Relaxed surfaces of Bi6TaO12 (R-3)

Miller indices refer to the conventional cell with roughly a = 10.3 Å, c = 9.6 Å. A slab's termination, or an adsorbate's site, needn't be the most stable one. Unless it was free, the lattice is the bulk crystal's, which may come from another functional.

A (11-20) slab with OH added as an adsorbate (Bi12HO25Ta2), relaxed in RPBE with the first 24 atoms held:
40
Lattice="6.9051 0 0 -2.3593 8.5735 0 0 0 24.7219" pbc="T T F"
Bi 3.347 5.526 6.312
O 2.115 3.083 6.619
O 4.206 7.387 6.881
Bi 0.097 3.682 7.029
O 1.501 5.872 7.255
O 6.412 1.639 7.438
Bi 3.405 1.765 7.736
O 4.459 4.462 7.781
O 1.962 0.202 8.026
Ta -2.343 8.561 8.376
O 2.614 8.321 9.001
O 0.114 4.155 9.141
Bi 1.118 6.724 9.262
O -1.779 6.989 9.579
O 3.074 2.586 9.732
Bi 4.59 4.883 9.946
O 0.233 1.153 10.111
O 2.5 5.443 10.404
Bi 1.169 3.047 10.739
Bi 4.557 1.239 11.483
O 0.866 7.417 11.818
O 5.492 3.133 12.111
Bi -1.224 7.977 12.276
O 2.652 1.701 12.49
O 5.095 5.88 12.603
Bi 2.208 6.078 12.92
O 5.592 0.134 13.14
O 0.726 4.506 13.113
Ta 5.649 4.38 13.634
O 3.835 3.984 14.228
Bi 2.36 2.441 14.523
O -1.086 8.246 14.469
O -0.562 2.559 14.853
O 1.873 6.917 15.032
Bi 5.54 0.302 15.253
O -0.78 5.311 15.348
O 3.611 1.093 15.649
Bi -0.014 7.225 15.952
H -0.408 3.89 16.206
O -0.209 2.903 16.252

A (11-20) slab with OH added as an adsorbate (Bi12HO25Ta2), relaxed in RPBE with the first 24 atoms held:
40
Lattice="6.9051 0 0 -2.3593 8.5735 0 0 0 24.7219" pbc="T T F"
Bi 3.347 5.526 6.312
O 2.115 3.083 6.619
O 4.206 7.387 6.881
Bi 0.097 3.682 7.029
O 1.501 5.872 7.255
O 6.412 1.639 7.438
Bi 3.405 1.765 7.736
O 4.459 4.462 7.781
O 1.962 0.202 8.026
Ta -2.343 8.561 8.376
O 2.614 8.321 9.001
O 0.114 4.155 9.141
Bi 1.118 6.724 9.262
O -1.779 6.989 9.579
O 3.074 2.586 9.732
Bi 4.59 4.883 9.946
O 0.233 1.153 10.111
O 2.5 5.443 10.404
Bi 1.169 3.047 10.739
Bi 4.557 1.239 11.483
O 0.866 7.417 11.818
O 5.492 3.133 12.111
Bi -1.224 7.977 12.276
O 2.652 1.701 12.49
O 5.208 5.824 12.596
Bi 2.225 6.104 12.968
O 5.643 0.078 13.08
O 0.858 4.386 13.224
Ta 5.673 4.311 13.762
O 3.818 4.04 14.249
Bi 2.218 2.569 14.452
O -1.155 8.435 14.453
O -0.598 2.546 14.848
O 1.899 7.165 15.02
Bi 5.463 0.648 15.094
O -0.732 5.487 15.238
O 3.58 1.242 15.706
Bi -0.076 7.385 15.949
O 4.018 8.46 16.866
H 3.519 7.634 17.017

A (11-20) slab with CO added as an adsorbate (Bi12CO25Ta2), relaxed in RPBE with the first 24 atoms held:
40
Lattice="6.9051 0 0 -2.3593 8.5735 0 0 0 24.7219" pbc="T T F"
Bi 3.347 5.526 6.312
O 2.115 3.083 6.619
O 4.206 7.387 6.881
Bi 0.097 3.682 7.029
O 1.501 5.872 7.255
O 6.412 1.639 7.438
Bi 3.405 1.765 7.736
O 4.459 4.462 7.781
O 1.962 0.202 8.026
Ta -2.343 8.561 8.376
O 2.614 8.321 9.001
O 0.114 4.155 9.141
Bi 1.118 6.724 9.262
O -1.779 6.989 9.579
O 3.074 2.586 9.732
Bi 4.59 4.883 9.946
O 0.233 1.153 10.111
O 2.5 5.443 10.404
Bi 1.169 3.047 10.739
Bi 4.557 1.239 11.483
O 0.866 7.417 11.818
O 5.492 3.133 12.111
Bi -1.224 7.977 12.276
O 2.652 1.701 12.49
O 5.105 5.875 12.534
Bi 2.27 6.087 12.993
O 5.639 0.141 13.093
O 0.771 4.482 13.108
Ta 5.712 4.292 13.792
O 3.756 4.117 14.169
O -1.077 8.418 14.438
Bi 2.327 2.518 14.48
O -0.712 2.685 14.789
O 1.902 6.974 14.994
Bi 5.652 0.618 15.193
O -0.789 5.518 15.229
O 3.623 1.196 15.587
Bi 0.045 7.357 15.902
O 3.338 4.569 18.186
C 3.925 5.546 18.192

A (11-20) slab with CO added as an adsorbate (Bi12CO25Ta2), relaxed in RPBE with the first 24 atoms held:
40
Lattice="6.9051 0 0 -2.3593 8.5735 0 0 0 24.7219" pbc="T T F"
Bi 3.347 5.526 6.312
O 2.115 3.083 6.619
O 4.206 7.387 6.881
Bi 0.097 3.682 7.029
O 1.501 5.872 7.255
O 6.412 1.639 7.438
Bi 3.405 1.765 7.736
O 4.459 4.462 7.781
O 1.962 0.202 8.026
Ta -2.343 8.561 8.376
O 2.614 8.321 9.001
O 0.114 4.155 9.141
Bi 1.118 6.724 9.262
O -1.779 6.989 9.579
O 3.074 2.586 9.732
Bi 4.59 4.883 9.946
O 0.233 1.153 10.111
O 2.5 5.443 10.404
Bi 1.169 3.047 10.739
Bi 4.557 1.239 11.483
O 0.866 7.417 11.818
O 5.492 3.133 12.111
Bi -1.224 7.977 12.276
O 2.652 1.701 12.49
O 5.073 5.907 12.756
Bi 2.197 6.037 12.772
O 5.679 0.266 13.216
O 0.7 4.548 13.224
Ta 5.638 4.31 13.581
O 3.861 3.896 14.262
Bi 2.369 2.405 14.517
O -1.059 8.255 14.573
O 1.98 6.96 15.109
Bi 5.607 0.185 15.29
O -0.533 3.188 15.311
O -0.772 5.372 15.534
O 3.634 1.034 15.69
C -0.291 4.231 16.121
Bi 0.164 7.507 16.096
O 0.298 4.201 17.195

A (11-20) slab with C added as an adsorbate (Bi12CO24Ta2), relaxed in RPBE with the first 24 atoms held:
39
Lattice="6.9051 0 0 -2.3593 8.5735 0 0 0 24.7219" pbc="T T F"
Bi 3.347 5.526 6.312
O 2.115 3.083 6.619
O 4.206 7.387 6.881
Bi 0.097 3.682 7.029
O 1.501 5.872 7.255
O 6.412 1.639 7.438
Bi 3.405 1.765 7.736
O 4.459 4.462 7.781
O 1.962 0.202 8.026
Ta -2.343 8.561 8.376
O 2.614 8.321 9.001
O 0.114 4.155 9.141
Bi 1.118 6.724 9.262
O -1.779 6.989 9.579
O 3.074 2.586 9.732
Bi 4.59 4.883 9.946
O 0.233 1.153 10.111
O 2.5 5.443 10.404
Bi 1.169 3.047 10.739
Bi 4.557 1.239 11.483
O 0.866 7.417 11.818
O 5.492 3.133 12.111
Bi -1.224 7.977 12.276
O 2.652 1.701 12.49
O -1.555 5.873 12.831
Bi 2.282 6.224 12.901
O 5.667 0 13.155
O 1.02 4.358 13.357
Ta 5.684 4.195 13.782
Bi 2.048 2.726 14.319
O 3.913 3.896 14.378
O -0.374 2.454 14.61
O 1.7 7.105 14.965
Bi 5.586 0.624 15.178
O -1.53 8.355 15.208
O -0.703 5.075 15.483
C -1.282 7.906 16.419
Bi 0.53 6.339 16.54
O -2.051 8.082 17.372

A (10-10) slab with Bi4O4 beyond the crystal's formula (Bi22O40Ta3), relaxed in r2SCAN:
65
Lattice="9.4549 0 0 0 10.335 0 0 0 25.1849" pbc="T T F"
Bi 6.407 5.946 7.519
O 3.738 5.894 7.79
Bi 3.385 3.859 7.882
O 5.806 4.068 8.182
O 8.343 5.596 8.194
O 7.177 1.308 8.523
O 1.34 4.154 8.482
Bi 9.236 1.548 8.673
O 8.666 9.426 8.692
Bi 6.603 9.598 8.976
O 5.965 7.114 9.204
Bi 3.3 7.423 9.187
O 1.261 6.814 9.39
Ta 0.153 5.197 9.549
O 8.554 3.344 9.834
O 3.7 3.36 9.882
Bi 6.286 2.943 10.004
Bi 3.086 0.839 10.49
O 0.42 0.794 10.564
Bi 0.026 8.649 10.664
O 8.489 6.427 10.84
O 3.749 6.446 10.973
O 5.114 0.587 11.115
O 7.296 9.282 11.134
O 2.62 9.218 11.182
O 1.066 4.674 11.298
O 6.083 4.552 11.417
Bi 6.348 6.653 11.379
Bi 3.144 4.411 11.766
O 7.407 1.59 12.213
O 2.644 1.979 12.163
Bi 0.023 2.265 12.222
Ta 6.303 0 12.592
Bi 3.129 8.07 12.963
O 0.508 8.356 13.022
O 5.2 8.745 12.972
Bi 0.008 5.924 13.419
Bi 6.259 3.682 13.806
O 6.523 5.783 13.768
O 2.085 5.661 13.887
O 0.532 1.117 14.003
O 5.31 1.053 14.051
O 7.493 9.748 14.07
O 8.858 3.889 14.212
O 4.117 3.908 14.345
Bi 3.126 1.686 14.521
O 2.732 9.541 14.621
Bi 0.066 9.496 14.695
Bi 6.32 7.392 15.181
O 8.906 6.975 15.303
O 4.053 6.991 15.351
Ta 2.998 5.138 15.636
O 1.891 3.521 15.795
Bi 9.307 2.912 15.998
O 6.642 3.221 15.981
Bi 6.004 0.737 16.209
O 3.94 0.909 16.493
Bi 3.371 8.787 16.512
O 1.812 6.181 16.703
O 5.429 9.027 16.662
O 4.264 4.739 16.991
O 6.801 6.267 17.003
Bi 9.221 6.476 17.303
O 8.869 4.441 17.395
Bi 6.199 4.389 17.666

A (10-10) slab with Bi2O2 beyond the crystal's formula (Bi26O50Ta4), relaxed in r2SCAN:
80
Lattice="9.4549 0 0 0 10.335 0 0 0 28.1684" pbc="T T F"
Bi 6.461 5.848 7.563
O 3.799 5.793 7.794
Bi 3.375 3.78 7.937
O 5.887 3.971 8.222
O 8.409 5.587 8.25
O 1.426 4.222 8.598
O 7.083 1.193 8.776
O 6.01 7.021 9.23
Bi 3.276 7.33 9.182
Bi 6.129 9.804 9.293
O 1.264 6.842 9.517
Ta 0.171 5.17 9.652
O 3.761 3.267 9.932
Bi 6.555 2.893 10.014
O 8.534 3.574 10.181
Bi 2.748 0.799 10.377
O 5.053 0.479 10.814
O 0.566 0.599 10.791
Bi 0.046 8.73 10.767
O 3.79 6.355 10.95
O 8.51 6.386 10.959
O 7.24 9.278 11.022
O 2.644 9.088 11.056
Bi 6.388 6.603 11.344
O 1.182 4.644 11.396
O 6.014 4.457 11.504
Bi 3.275 4.339 11.73
O 7.281 1.665 11.964
O 2.644 1.917 12.123
Bi 0.014 2.28 12.064
Ta 6.189 0.066 12.59
O 0.418 8.447 12.794
O 5.146 8.76 12.834
Bi 3.1 8.107 12.917
Bi 9.425 5.888 13.479
O 5.096 1.14 13.659
Bi 6.49 3.695 13.851
O 6.82 5.823 13.873
O 7.448 9.937 13.9
O 0.576 1.269 14.07
O 8.879 3.898 14.098
Bi 2.965 1.472 14.318
O 2.006 5.565 14.269
O 2.635 9.679 14.296
O 4.359 4.027 14.509
Bi 0.03 9.614 14.69
O 4.309 6.743 15.335
Bi 6.355 7.395 15.251
O 9.037 7.056 15.374
Ta 3.266 5.102 15.578
O 6.811 3.25 16.045
Bi 9.441 2.888 16.104
O 2.174 3.502 16.205
Bi 6.18 0.828 16.438
O 3.441 0.71 16.664
O 8.273 0.523 16.773
Bi 3.067 8.899 16.824
O 2.215 6.224 17.147
O 6.811 6.415 17.113
O 0.945 9.117 17.21
O 5.665 9.148 17.218
O 8.889 4.569 17.377
O 4.402 4.688 17.355
Bi 9.409 6.773 17.402
Bi 6.707 4.368 17.791
O 0.921 1.594 17.987
O 5.694 1.901 18.236
Bi 2.9 2.275 18.154
Ta 9.284 10.332 18.516
O 8.191 8.661 18.652
Bi 3.326 5.699 18.875
O 3.445 8.481 18.939
Bi 6.179 8.172 18.986
O 2.372 3.975 19.393
O 8.028 0.945 19.57
O 3.567 1.197 19.946
O 1.046 9.915 19.918
Bi 6.08 1.388 20.231
O 5.656 9.71 20.374
Bi 2.994 9.655 20.606
